Relaxed crystal structures

Hf2ON2 (P1), relaxed in r2SCANh:
{"group": "P1", "cell": {"a": 8.673, "b": 8.69, "c": 8.699, "alpha": 109.32, "beta": 109.46, "gamma": 109.39}, "sites": [["Hf", "1a", 0, 0, 0], ["Hf", "1a", 0.0009, 0.4945, 0.5057], ["Hf", "1a", 0.0414, 0.2892, 0.8242], ["Hf", "1a", 0.2153, 0.2554, 0.547], ["Hf", "1a", 0.2511, 0.0459, 0.7927], ["Hf", "1a", 0.2643, 0.5433, 0.2956], ["Hf", "1a", 0.2831, 0.8254, 0.049], ["Hf", "1a", 0.4671, 0.7844, 0.7496], ["Hf", "1a", 0.4935, 0.064, 0.5752], ["Hf", "1a", 0.5006, 0.5711, 0.0821], ["Hf", "1a", 0.5311, 0.2798, 0.3178], ["Hf", "1a", 0.7155, 0.7561, 0.5415], ["Hf", "1a", 0.7454, 0.04, 0.2999], ["Hf", "1a", 0.7558, 0.5507, 0.8087], ["Hf", "1a", 0.7723, 0.3157, 0.0386], ["Hf", "1a", 0.9646, 0.7888, 0.2586], ["O", "1a", 0.0048, 0.2645, 0.0658], ["O", "1a", 0.0235, 0.584, 0.3043], ["O", "1a", 0.2001, 0.7598, 0.7572], ["O", "1a", 0.483, 0.3134, 0.5557], ["O", "1a", 0.5201, 0.8018, 0.0179], ["O", "1a", 0.7843, 0.2989, 0.7792], ["O", "1a", 0.8016, 0.5502, 0.5721], ["O", "1a", 0.9869, 0.0519, 0.2544], ["N", "1a", 0.0209, 0.767, 0.0308], ["N", "1a", 0.2156, 0.9908, 0.5143], ["N", "1a", 0.2372, 0.5701, 0.0533], ["N", "1a", 0.258, 0.5013, 0.5276], ["N", "1a", 0.2843, 0.0829, 0.063], ["N", "1a", 0.2976, 0.3107, 0.8233], ["N", "1a", 0.4799, 0.4924, 0.2842], ["N", "1a", 0.4876, 0.8087, 0.5166], ["N", "1a", 0.5109, 0.0246, 0.3262], ["N", "1a", 0.5233, 0.0683, 0.8372], ["N", "1a", 0.7039, 0.5204, 0.0173], ["N", "1a", 0.712, 0.771, 0.8033], ["N", "1a", 0.7424, 0.2711, 0.2511], ["N", "1a", 0.7626, 0.813, 0.3349], ["N", "1a", 0.9743, 0.2732, 0.5634], ["N", "1a", 0.9774, 0.0066, 0.7497]]}

Th2N2Te (I4/mmm), relaxed in r2SCANh:
{"group": "I4/mmm", "cell": {"a": 4.1, "c": 13.168}, "sites": [["Th", "4e", 0, 0, 0.3362], ["N", "4d", 0, 0.5, 0.25], ["Te", "2a", 0, 0, 0]]}

LaTaON2 (Fmmm), relaxed in r2SCANh:
{"group": "Fmmm", "cell": {"a": 7.897, "b": 8.019, "c": 8.251}, "sites": [["La", "8i", 0, 0, 0.246], ["Ta", "8e", 0.25, 0.25, 0], ["O", "8h", 0, 0.3098, 0], ["N", "8f", 0.25, 0.25, 0.25], ["N", "8g", 0.1907, 0, 0]]}

Zr2N2S (P63/mmc), relaxed in r2SCANh:
{"group": "P6_3/mmc", "cell": {"a": 3.611, "c": 12.852}, "sites": [["Zr", "4f", "1/3", "2/3", 0.102], ["N", "4f", "1/3", "2/3", 0.5675], ["S", "2b", 0, 0, 0.25]]}

LiNO3 (R-3c), relaxed in r2SCANh:
{"group": "R-3c", "cell": {"a": 4.66, "c": 14.952}, "sites": [["Li", "6b", 0, 0, 0], ["N", "6a", 0, 0, 0.25], ["O", "18e", 0.2669, 0, 0.25]]}

Th2N2S (P-3m1), relaxed in r2SCANh:
{"group": "P-3m1", "cell": {"a": 4.012, "c": 6.949}, "sites": [["Th", "2d", "1/3", "2/3", 0.2891], ["N", "2d", "1/3", "2/3", 0.6304], ["S", "1a", 0, 0, 0]]}

AgNO3 (R3m), relaxed in r2SCANh:
{"group": "R3m", "cell": {"a": 5.087, "c": 8.188}, "sites": [["Ag", "3a", 0, 0, 0], ["N", "3a", 0, 0, 0.42], ["O", "9b", 0.1415, 0.8585, 0.4177]]}

CsAg(NO3)2 (C2/m), relaxed in r2SCANh:
{"group": "C2/m", "cell": {"a": 20.625, "b": 5.568, "c": 5.499, "beta": 96.17}, "sites": [["Cs", "4i", 0.0901, 0, 0.2865], ["Ag", "4i", 0.3211, 0, 0.1776], ["N", "4i", 0.2598, 0, 0.6607], ["N", "4i", 0.461, 0, 0.2343], ["O", "4i", 0.2192, 0, 0.8118], ["O", "4i", 0.2406, 0, 0.4367], ["O", "4i", 0.3194, 0, 0.7298], ["O", "4i", 0.4789, 0, 0.7416], ["O", "8j", 0.0701, 0.3061, 0.7781]]}

KNO3 (Pnma), relaxed in r2SCANh:
{"group": "Pnma", "cell": {"a": 6.243, "b": 5.411, "c": 9.177}, "sites": [["K", "4c", 0.2457, 0.25, 0.0836], ["N", "4c", 0.0913, 0.25, 0.7462], ["O", "4c", 0.0949, 0.25, 0.6104], ["O", "8d", 0.0915, 0.0504, 0.8143]]}

La(CN2)Cl (P21/m), relaxed in r2SCANh:
{"group": "P2_1/m", "cell": {"a": 5.329, "b": 4.031, "c": 7.582, "beta": 100.43}, "sites": [["La", "2e", 0.1777, 0.25, 0.2359], ["C", "2e", 0.3467, 0.25, 0.8587], ["N", "2e", 0.1229, 0.25, 0.8811], ["N", "2e", 0.5673, 0.25, 0.8408], ["Cl", "2e", 0.7445, 0.25, 0.4567]]}

Ba(SCN)Cl (P21/m), relaxed in r2SCANh:
{"group": "P2_1/m", "cell": {"a": 5.88, "b": 4.644, "c": 8.723, "beta": 99.28}, "sites": [["Ba", "2e", 0.21, 0.25, 0.3006], ["C", "2e", 0.3959, 0.25, 0.8452], ["N", "2e", 0.5792, 0.25, 0.8093], ["S", "2e", 0.141, 0.25, 0.8957], ["Cl", "2e", 0.7474, 0.25, 0.4491]]}

Pr2SiO4(CN2) (P-1), relaxed in r2SCANh:
{"group": "P-1", "cell": {"a": 6.476, "b": 6.736, "c": 6.772, "alpha": 86.28, "beta": 72.94, "gamma": 74.21}, "sites": [["Pr", "2i", 0.0457, 0.1785, 0.2148], ["Pr", "2i", 0.4364, 0.2637, 0.6697], ["Si", "2i", 0.4569, 0.7988, 0.8126], ["C", "2i", 0.0635, 0.6787, 0.3053], ["O", "2i", 0.2254, 0.9834, 0.8851], ["O", "2i", 0.3637, 0.1111, 0.3718], ["O", "2i", 0.3865, 0.6335, 0.697], ["O", "2i", 0.412, 0.2724, 0.0184], ["N", "2i", 0.0218, 0.4331, 0.7599], ["N", "2i", 0.1404, 0.7978, 0.3736]]}

Ba(N3)Cl (P21/m), relaxed in r2SCANh:
{"group": "P2_1/m", "cell": {"a": 5.595, "b": 4.513, "c": 7.837, "beta": 101.47}, "sites": [["Ba", "2e", 0.1839, 0.25, 0.2626], ["N", "2e", 0.1395, 0.25, 0.8787], ["N", "2e", 0.3456, 0.25, 0.8666], ["N", "2e", 0.5497, 0.25, 0.8567], ["Cl", "2e", 0.7374, 0.25, 0.4468]]}
